Relaxed structures from a DFT study of the Frank partial of interstitial type in ZnTe (F-43m)

They can include metastable forms and reference structures, such as a clean host or a free molecule. Learned potentials proposed many of the starting structures, and made any amorphous part.

A clean dipole's atoms and cell (156 Te and 156 Zn atoms), relaxed in r2SCAN:
312
Lattice="22.4371 -22.896 -0.1876 22.6919 22.896 -0.1358 0 0 8.6483" pbc="T T T"
Te 41.428 1.324 -0.294
Zn 38.981 2.177 -0.253
Te 26.121 -14.587 -0.155
Zn 28.695 -13.97 -0.152
Zn 21.137 -13.612 -0.165
Te 28.708 -11.325 -0.181
Zn 31.293 -10.759 -0.216
Zn 23.695 -10.141 -0.177
Te 31.266 -8.08 -0.207
Zn 33.832 -7.493 -0.212
Zn 26.305 -6.726 -0.186
Te 33.821 -4.805 -0.154
Te 26.381 -4.058 -0.178
Zn 28.95 -3.286 -0.175
Zn 23.938 0.42 -0.164
Te 23.969 3.08 -0.157
Te 31.62 3.117 -0.208
Zn 26.511 3.946 -0.174
Zn 23.435 -20.652 -0.106
Te 23.555 -18.021 -0.148
Zn 26.059 -17.203 -0.137
Te 29.036 -0.574 -0.131
Zn 31.57 0.313 -0.128
Te 16.292 3.263 -0.11
Te 18.886 6.715 -0.124
Zn 13.883 8.014 -0.082
Te 13.849 10.683 -0.066
Te 16.418 13.906 -0.102
Te 21.462 20.67 -0.111
Zn 3.48 -1.309 0.045
Zn 11.339 4.707 0.008
Te 11.313 7.4 -0.039
Te 5.922 -2.177 0.077
Te 8.686 4.424 0.106
Te 3.411 1.302 0.152
Zn 8.264 1.885 0.448
Te 10.403 0.368 0.789
Zn 35.414 1.816 0.849
Zn 9.857 -4.234 1.705
Te 40.308 -2.177 1.85
Zn 37.888 -1.274 1.813
Zn 37.575 5.456 1.848
Te 32.501 -11.785 1.941
Te 35.037 -8.525 1.939
Te 37.652 -5.425 1.874
Zn 40.206 -4.788 1.851
Te 14.913 -4.03 1.911
Zn 17.441 -3.04 1.946
Te 17.586 -0.364 1.939
Te 37.817 1.304 1.897
Zn 42.562 2.249 1.871
Te 35.2 4.226 1.871
Te 30.313 6.738 1.932
Zn 32.624 8.145 1.86
Te 32.73 10.813 1.884
Zn 27.752 11.083 1.943
Zn 30.185 14.843 1.902
Te 19.873 -18.011 2.001
Zn 22.348 -17.12 2.011
Te 29.917 -14.923 2.012
Te 14.913 -14.815 1.991
Te 22.378 -14.489 1.999
Zn 17.353 -13.725 1.99
Zn 24.898 -13.68 2.005
Te 17.395 -11.07 1.978
Te 24.937 -11.045 1.986
Zn 12.399 -10.769 1.979
Zn 27.5 -10.347 1.981
Zn 19.893 -10.12 1.981
Te 12.509 -8.099 1.954
Te 27.532 -7.685 1.975
Te 19.943 -7.465 1.967
Zn 30.102 -7.008 1.96
Zn 14.867 -6.759 1.953
Zn 22.48 -6.607 1.975
Te 30.152 -4.305 1.984
Te 22.554 -3.953 1.974
Zn 32.731 -3.636 2.032
Zn 25.115 -3.141 1.985
Te 25.218 -0.477 2.001
Zn 27.767 0.372 2.023
Zn 20.117 0.485 1.979
Zn 12.674 0.859 2.026
Te 20.127 3.147 2.022
Te 27.799 3.055 1.988
Zn 22.679 3.962 2.007
Zn 30.315 4.008 1.952
Te 22.711 6.616 2.009
Zn 25.24 7.478 1.981
Zn 17.649 7.666 2.043
Te 25.258 10.133 1.982
Zn 20.202 11.041 2.021
Te 20.202 13.676 2.026
Te 27.759 13.737 1.953
Zn 22.714 14.495 1.998
Te 22.678 17.128 2.012
Zn 25.15 18.019 1.988
Te 22.297 -21.576 2.051
Te 7.49 -5.429 2.065
Te 32.811 -0.847 2.077
Zn 15.079 4.301 2.07
Te 15.087 6.984 2.073
Zn 10.095 8.434 2.13
Te 17.653 10.317 2.051
Zn 12.637 11.702 2.104
Zn 15.202 14.853 2.064
Zn 22.612 21.587 2.053
Te 2.351 -2.24 2.204
Zn 7.035 -1.274 2.241
Te 12.518 3.603 2.151
Te 4.838 4.801 2.217
Zn 4.543 2.213 2.321
Zn 7.439 5.344 2.262
Te 9.581 -1.728 2.367
Te 6.938 1.281 2.562
Zn 34.74 0.072 3.74
Te 11.3 -4.719 3.942
Zn 36.436 -4.496 4.039
Te 36.56 -1.901 3.98
Zn 41.47 -1.29 4.014
Te 41.428 1.324 4.031
Te 38.897 4.781 4.015
Te 33.921 7.444 4.015
Zn 36.286 8.753 4.018
Te 13.697 -11.482 4.142
Te 28.708 -11.325 4.143
Te 21.166 -10.972 4.145
Zn 31.293 -10.759 4.108
Zn 16.102 -10.268 4.139
Zn 23.695 -10.141 4.147
Te 31.266 -8.08 4.117
Te 16.161 -7.583 4.118
Te 23.747 -7.494 4.138
Zn 33.832 -7.493 4.112
Zn 11.206 -7.39 4.118
Zn 26.305 -6.726 4.138
Zn 18.663 -6.602 4.127
Te 26.381 -4.058 4.146
Te 18.72 -3.935 4.112
Zn 28.95 -3.286 4.149
Zn 13.633 -3.155 4.066
Zn 21.272 -3.068 4.134
Te 21.389 -0.41 4.143
Te 13.838 -0.346 4.096
Zn 16.33 0.553 4.093
Zn 38.981 2.177 4.071
Te 31.62 3.117 4.117
Zn 33.806 4.759 4.056
Te 26.525 6.615 4.139
Zn 29.023 7.588 4.098
Te 29.05 10.274 4.1
Zn 23.975 10.98 4.148
Zn 31.432 11.53 4.05
Zn 26.455 14.522 4.121
Te 26.392 17.151 4.14
Zn 23.435 -20.652 4.219
Te 23.555 -18.021 4.176
Zn 26.059 -17.203 4.188
Zn 18.65 -17.14 4.162
Te 26.121 -14.587 4.169
Te 18.644 -14.515 4.154
Zn 28.695 -13.97 4.172
Zn 21.137 -13.612 4.16
Te 8.833 -8.711 4.195
Te 33.821 -4.805 4.17
Te 29.036 -0.574 4.193
Zn 31.57 0.313 4.196
Zn 23.938 0.42 4.161
Te 23.969 3.08 4.167
Te 16.292 3.263 4.215
Zn 26.511 3.946 4.151
Zn 18.844 4.051 4.19
Te 18.886 6.715 4.2
Zn 21.433 7.495 4.175
Zn 13.883 8.014 4.242
Te 21.453 10.142 4.179
Zn 16.427 11.271 4.218
Te 23.967 13.621 4.155
Te 16.418 13.906 4.222
Zn 18.972 14.578 4.192
Te 18.971 17.199 4.197
Zn 21.463 18.032 4.179
Te 21.462 20.67 4.213
Zn 6.137 -4.768 4.251
Zn 11.339 4.707 4.332
Te 11.313 7.4 4.286
Te 13.849 10.683 4.258
Te 5.923 -2.177 4.401
Zn 3.48 -1.31 4.369
Te 8.686 4.424 4.43
Te 3.411 1.302 4.476
Zn 8.265 1.884 4.772
Te 10.403 0.365 5.113
Zn 35.414 1.816 5.173
Zn 9.856 -4.234 6.029
Zn 37.888 -1.274 6.137
Te 37.652 -5.425 6.198
Zn 40.206 -4.788 6.175
Te 14.913 -4.03 6.235
Te 40.308 -2.177 6.174
Te 37.817 1.304 6.222
Zn 42.562 2.249 6.195
Te 35.2 4.226 6.195
Zn 37.575 5.456 6.172
Zn 32.624 8.145 6.184
Te 32.73 10.813 6.208
Zn 30.185 14.843 6.227
Te 19.873 -18.011 6.325
Zn 22.348 -17.12 6.335
Te 29.917 -14.923 6.336
Te 14.913 -14.815 6.316
Te 22.378 -14.489 6.324
Zn 17.353 -13.725 6.314
Zn 24.898 -13.68 6.329
Te 32.501 -11.785 6.265
Te 17.395 -11.07 6.302
Te 24.937 -11.045 6.31
Zn 12.399 -10.769 6.303
Zn 27.5 -10.347 6.305
Zn 19.893 -10.12 6.305
Te 35.037 -8.525 6.263
Te 12.509 -8.099 6.278
Te 27.532 -7.685 6.299
Te 19.943 -7.465 6.291
Zn 30.102 -7.008 6.285
Zn 14.867 -6.759 6.277
Zn 22.48 -6.607 6.299
Te 30.152 -4.305 6.308
Te 22.554 -3.953 6.298
Zn 25.115 -3.141 6.309
Zn 17.441 -3.04 6.271
Te 25.218 -0.477 6.325
Te 17.587 -0.364 6.263
Zn 27.767 0.372 6.347
Zn 20.117 0.485 6.303
Zn 12.673 0.858 6.35
Te 20.127 3.147 6.346
Te 27.799 3.054 6.312
Zn 22.679 3.962 6.331
Zn 30.315 4.008 6.276
Te 22.711 6.616 6.333
Te 30.313 6.738 6.256
Zn 25.24 7.478 6.305
Te 25.258 10.133 6.306
Zn 20.202 11.041 6.345
Zn 27.752 11.083 6.267
Te 20.202 13.676 6.35
Te 27.759 13.737 6.277
Zn 22.714 14.495 6.322
Te 22.678 17.128 6.336
Zn 25.15 18.019 6.312
Te 22.297 -21.576 6.375
Te 7.49 -5.429 6.389
Zn 32.731 -3.636 6.356
Te 32.811 -0.847 6.402
Zn 15.079 4.301 6.394
Te 15.087 6.984 6.397
Zn 17.649 7.666 6.367
Te 17.653 10.317 6.375
Zn 12.637 11.702 6.428
Zn 15.202 14.853 6.389
Zn 22.612 21.587 6.377
Te 2.351 -2.24 6.528
Te 12.518 3.602 6.475
Te 4.838 4.801 6.541
Zn 10.095 8.434 6.454
Zn 7.035 -1.274 6.566
Zn 4.543 2.213 6.645
Zn 7.439 5.344 6.586
Te 9.58 -1.728 6.694
Te 6.938 1.281 6.886
Zn 34.74 0.072 8.064
Te 11.3 -4.719 8.266
Te 36.56 -1.901 8.304
Zn 41.47 -1.29 8.338
Te 38.897 4.781 8.34
Te 33.921 7.444 8.339
Zn 36.286 8.753 8.342
Te 16.161 -7.583 8.442
Zn 11.206 -7.391 8.442
Zn 36.436 -4.496 8.363
Te 18.72 -3.935 8.436
Zn 13.633 -3.155 8.39
Te 13.838 -0.346 8.42
Zn 16.33 0.553 8.417
Zn 33.806 4.759 8.38
Zn 29.023 7.588 8.422
Te 29.05 10.274 8.424
Zn 31.432 11.53 8.375
Zn 26.455 14.522 8.445
Zn 18.65 -17.14 8.486
Te 18.644 -14.515 8.478
Te 13.697 -11.482 8.466
Te 21.166 -10.972 8.469
Zn 16.102 -10.268 8.463
Te 8.833 -8.711 8.519
Te 23.747 -7.494 8.462
Zn 18.663 -6.602 8.451
Zn 21.272 -3.068 8.458
Te 21.389 -0.41 8.468
Zn 18.844 4.051 8.514
Te 26.525 6.615 8.463
Zn 21.433 7.495 8.499
Te 21.453 10.142 8.503
Zn 23.975 10.98 8.472
Zn 16.427 11.271 8.542
Te 23.967 13.621 8.479
Zn 18.972 14.578 8.516
Te 18.971 17.199 8.521
Te 26.392 17.151 8.464
Zn 21.463 18.032 8.503
Zn 6.137 -4.768 8.575

The stacking fault alone (7 Te and 7 Zn atoms), relaxed in r2SCAN:
14
Lattice="3.7448 0 2.1621 0 24.7471 0 0 0 4.3242" pbc="T T T"
Zn 2.184 9.284 2.162
Te 2.184 11.932 2.162
Zn 2.184 19.88 2.162
Te 2.184 22.538 2.162
Te 3.433 1.323 4.324
Zn 0.936 2.211 4.324
Te 0.936 4.868 4.324
Zn 3.433 5.755 4.324
Te 3.433 8.401 4.324
Zn 0.936 12.814 4.324
Te 0.936 15.462 4.324
Zn 3.433 16.345 4.324
Te 3.433 18.992 4.324
Zn 3.433 23.425 4.324

A clean dipole's atoms and cell (156 Te and 156 Zn atoms), relaxed in r2SCAN:
312
Lattice="22.513 -22.9557 -0.1124 22.4725 22.9557 -0.2846 0 0 8.6483" pbc="T T T"
Zn 38.912 2.158 -0.33
Te 31.467 3.124 -0.271
Te 28.852 10.286 -0.293
Te 23.822 13.66 -0.257
Zn 26.309 14.587 -0.276
Te 26.291 17.226 -0.26
Te 26.103 -14.595 -0.152
Zn 28.636 -13.878 -0.177
Te 28.654 -11.249 -0.206
Zn 33.785 -7.453 -0.242
Te 33.77 -4.767 -0.193
Te 26.305 -4.033 -0.216
Zn 28.868 -3.249 -0.218
Te 28.92 -0.541 -0.187
Zn 31.463 0.327 -0.186
Zn 26.332 3.957 -0.243
Zn 21.346 18.079 -0.248
Te 21.363 20.718 -0.236
Zn 23.647 -20.73 -0.051
Te 23.609 -18.089 -0.107
Zn 18.73 -17.229 -0.098
Zn 26.078 -17.217 -0.125
Zn 21.155 -13.669 -0.13
Zn 11.209 -7.408 -0.056
Te 8.857 -8.764 -0.024
Zn 6.259 -4.723 0.029
Te 11.24 -4.728 -0.018
Te 8.546 4.492 0.008
Zn 11.134 4.952 -0.036
Te 6.272 -2.103 0.131
Zn 3.772 -1.315 0.069
Te 3.574 1.307 0.122
Zn 8.337 1.88 0.289
Te 10.22 0.065 0.404
Zn 35.332 1.795 0.801
Zn 37.855 -1.282 1.74
Zn 12.408 0.573 1.686
Te 37.612 -5.42 1.831
Zn 40.17 -4.794 1.813
Te 40.28 -2.185 1.795
Te 37.751 1.293 1.824
Zn 42.51 2.223 1.783
Te 35.062 4.198 1.812
Zn 37.437 5.42 1.782
Zn 32.439 8.123 1.794
Te 32.525 10.784 1.82
Te 32.434 -11.645 1.899
Te 34.994 -8.487 1.909
Zn 30.04 -6.953 1.926
Te 14.952 -4.269 1.944
Te 30.082 -4.258 1.942
Te 22.482 -3.967 1.945
Zn 17.391 -3.138 1.945
Zn 25.029 -3.128 1.945
Te 25.083 -0.462 1.94
Te 17.394 -0.441 1.894
Zn 19.928 0.447 1.923
Te 19.925 3.118 1.931
Te 27.631 3.072 1.92
Zn 22.484 3.956 1.929
Zn 30.154 4.016 1.888
Zn 14.8 4.279 1.95
Te 22.513 6.614 1.926
Te 30.119 6.741 1.863
Zn 25.044 7.492 1.904
Zn 17.467 7.671 1.948
Te 25.072 10.15 1.901
Zn 20.044 11.067 1.928
Zn 27.565 11.114 1.871
Te 20.065 13.706 1.925
Te 27.589 13.773 1.883
Zn 22.575 14.539 1.906
Zn 30.013 14.898 1.853
Te 22.563 17.175 1.91
Zn 25.037 18.078 1.902
Zn 22.56 21.631 1.907
Te 29.852 -14.827 1.968
Te 22.396 -14.546 2.03
Zn 17.387 -13.829 2.047
Zn 24.891 -13.692 2.013
Te 17.412 -11.18 2.032
Te 24.911 -11.054 1.987
Zn 27.45 -10.3 1.966
Zn 19.887 -10.184 2.009
Te 12.535 -8.248 2.043
Te 27.477 -7.644 1.95
Te 19.922 -7.527 1.982
Zn 14.9 -6.959 2.002
Zn 22.436 -6.624 1.966
Zn 32.667 -3.608 1.993
Te 32.714 -0.824 2.029
Zn 27.634 0.392 1.965
Te 12.249 3.599 1.98
Te 14.905 6.986 1.969
Zn 9.917 8.676 1.99
Te 17.498 10.331 1.953
Zn 12.517 11.8 2.001
Zn 15.088 14.921 1.956
Te 22.475 -21.65 2.096
Te 19.954 -18.098 2.061
Zn 22.411 -17.179 2.053
Te 14.951 -14.915 2.075
Zn 12.425 -10.901 2.054
Zn 7.297 5.509 2.1
Te 7.563 -5.427 2.187
Zn 9.889 -4.071 2.175
Te 2.538 -2.235 2.204
Te 4.758 4.855 2.159
Zn 4.682 2.25 2.302
Zn 7.247 -1.24 2.419
Te 7.105 1.355 2.506
Te 9.819 -1.495 2.802
Zn 34.68 0.065 3.658
Te 13.571 -0.667 3.844
Te 36.517 -1.901 3.904
Te 38.768 4.75 3.942
Zn 36.39 -4.492 3.995
Zn 41.474 -1.309 3.952
Zn 16.033 0.415 4.04
Te 41.382 1.305 3.952
Zn 38.928 2.15 3.994
Zn 33.665 4.741 3.999
Zn 11.128 5.043 3.96
Te 33.735 7.419 3.952
Zn 28.829 7.595 4.028
Zn 36.101 8.718 3.953
Te 28.847 10.279 4.029
Zn 31.231 11.516 3.989
Zn 26.293 14.566 4.048
Te 28.657 -11.276 4.124
Zn 31.226 -10.674 4.082
Zn 23.669 -10.152 4.147
Te 31.207 -8.009 4.086
Te 23.706 -7.503 4.127
Zn 33.782 -7.458 4.082
Zn 18.642 -6.679 4.146
Zn 26.245 -6.694 4.111
Te 33.767 -4.771 4.132
Te 18.673 -4.006 4.113
Te 26.305 -4.029 4.107
Zn 13.603 -3.454 4.051
Zn 28.868 -3.247 4.105
Zn 21.197 -3.097 4.11
Te 28.918 -0.539 4.138
Te 21.245 -0.433 4.076
Zn 31.462 0.329 4.14
Zn 23.791 0.421 4.098
Te 23.785 3.082 4.091
Te 31.467 3.126 4.054
Te 16.064 3.172 4.068
Zn 18.629 4.007 4.093
Zn 26.331 3.956 4.081
Te 26.329 6.624 4.064
Te 18.683 6.687 4.107
Zn 21.234 7.493 4.091
Te 11.152 7.676 4.115
Zn 13.753 8.103 4.126
Te 21.276 10.146 4.089
Zn 23.796 11.003 4.066
Zn 16.307 11.332 4.117
Te 23.809 13.648 4.068
Te 16.301 13.966 4.116
Zn 18.854 14.632 4.091
Te 26.251 17.198 4.068
Te 18.863 17.252 4.085
Zn 21.358 18.086 4.076
Te 21.404 20.725 4.082
Te 23.608 -18.078 4.222
Zn 18.732 -17.23 4.222
Zn 26.087 -17.215 4.22
Te 18.685 -14.609 4.206
Te 26.105 -14.596 4.18
Zn 28.65 -13.917 4.15
Zn 21.157 -13.671 4.192
Te 13.705 -11.581 4.24
Te 21.164 -11.029 4.168
Zn 16.118 -10.402 4.199
Te 16.177 -7.731 4.178
Zn 11.244 -7.587 4.217
Te 11.333 -4.952 4.207
Te 13.729 10.774 4.157
Zn 23.587 -20.713 4.267
Te 8.842 -8.794 4.292
Zn 6.213 -4.772 4.344
Te 8.523 4.727 4.297
Zn 3.598 -1.306 4.409
Te 3.494 1.311 4.422
Te 6.039 -2.173 4.5
Zn 8.413 2.175 4.635
Zn 35.334 1.796 5.111
Te 9.859 -1.791 5.935
Te 10.78 1.803 6.032
Zn 40.169 -4.795 6.134
Te 40.284 -2.185 6.107
Zn 37.859 -1.282 6.056
Zn 12.226 -0.386 6.113
Te 37.75 1.294 6.143
Zn 42.513 2.226 6.12
Te 35.063 4.194 6.134
Zn 37.439 5.412 6.098
Zn 32.438 8.131 6.122
Te 32.526 10.795 6.15
Te 32.44 -11.696 6.23
Te 34.99 -8.492 6.234
Zn 30.038 -6.944 6.248
Te 37.61 -5.422 6.155
Te 17.426 -0.447 6.165
Zn 19.951 0.452 6.223
Te 27.632 3.073 6.245
Zn 30.154 4.018 6.212
Te 12.25 4.164 6.242
Zn 14.984 4.235 6.249
Te 22.515 6.614 6.249
Te 30.119 6.744 6.188
Zn 25.046 7.491 6.229
Te 25.071 10.147 6.225
Zn 27.563 11.106 6.197
Te 27.584 13.761 6.205
Zn 22.572 14.536 6.234
Zn 30.008 14.871 6.181
Te 22.56 17.173 6.239
Zn 25.031 18.081 6.238
Te 29.857 -14.839 6.327
Zn 24.886 -13.685 6.338
Te 24.907 -11.049 6.31
Zn 27.446 -10.297 6.28
Zn 19.892 -10.186 6.331
Te 27.476 -7.642 6.27
Te 19.928 -7.528 6.307
Zn 14.871 -6.902 6.325
Zn 22.44 -6.626 6.291
Te 30.082 -4.252 6.265
Te 14.89 -4.197 6.269
Te 22.487 -3.968 6.272
Zn 32.669 -3.604 6.317
Zn 17.365 -3.142 6.268
Zn 25.032 -3.127 6.271
Te 25.08 -0.462 6.27
Zn 27.632 0.392 6.292
Te 19.923 3.12 6.258
Zn 22.482 3.957 6.254
Te 14.881 6.973 6.296
Zn 17.464 7.664 6.274
Zn 9.938 8.595 6.335
Te 17.49 10.324 6.278
Zn 20.04 11.061 6.254
Zn 12.512 11.796 6.326
Te 20.062 13.701 6.252
Zn 15.084 14.918 6.28
Zn 22.541 21.636 6.266
Te 22.479 -21.646 6.441
Te 19.949 -18.096 6.387
Zn 22.404 -17.178 6.381
Te 14.957 -14.924 6.388
Te 22.393 -14.545 6.357
Zn 17.393 -13.838 6.37
Te 17.421 -11.191 6.352
Zn 12.417 -10.858 6.415
Te 12.505 -8.193 6.43
Zn 9.964 -4.341 6.377
Te 32.721 -0.821 6.353
Te 7.55 -5.463 6.494
Te 4.783 4.829 6.489
Zn 7.33 5.498 6.531
Te 2.513 -2.233 6.595
Zn 7.375 -1.238 6.556
Zn 4.64 2.217 6.575
Te 7.069 1.321 6.69
Zn 34.686 0.064 7.99
Te 36.528 -1.899 8.226
Zn 36.393 -4.489 8.319
Zn 41.441 -1.307 8.279
Te 13.759 -0.688 8.282
Zn 16.174 0.421 8.321
Te 41.362 1.306 8.274
Zn 33.665 4.734 8.321
Te 38.762 4.757 8.269
Te 33.736 7.411 8.273
Zn 36.109 8.689 8.268
Zn 31.237 11.536 8.316
Zn 31.227 -10.663 8.385
Te 31.209 -8 8.402
Zn 26.247 -6.699 8.437
Te 18.671 -4.002 8.428
Zn 21.194 -3.092 8.428
Te 21.222 -0.428 8.407
Zn 23.775 0.42 8.426
Te 23.785 3.082 8.415
Te 16.058 3.178 8.439
Zn 18.62 4.014 8.422
Te 26.33 6.625 8.389
Te 18.688 6.692 8.432
Zn 21.239 7.498 8.413
Zn 28.83 7.6 8.353
Te 21.282 10.152 8.413
Zn 23.802 11.013 8.39
Zn 16.295 11.321 8.444
Te 16.292 13.956 8.439
Zn 18.846 14.625 8.415
Te 18.853 17.246 8.409
Te 18.683 -14.608 8.535
Te 13.728 -11.615 8.548
Te 21.163 -11.028 8.496
Zn 16.127 -10.402 8.511
Zn 23.67 -10.153 8.475
Te 16.181 -7.73 8.475
Te 23.706 -7.504 8.454
Zn 18.643 -6.677 8.466
Zn 13.625 -3.408 8.473
Te 11.136 7.607 8.514
Zn 13.728 8.086 8.478
Te 13.716 10.757 8.48
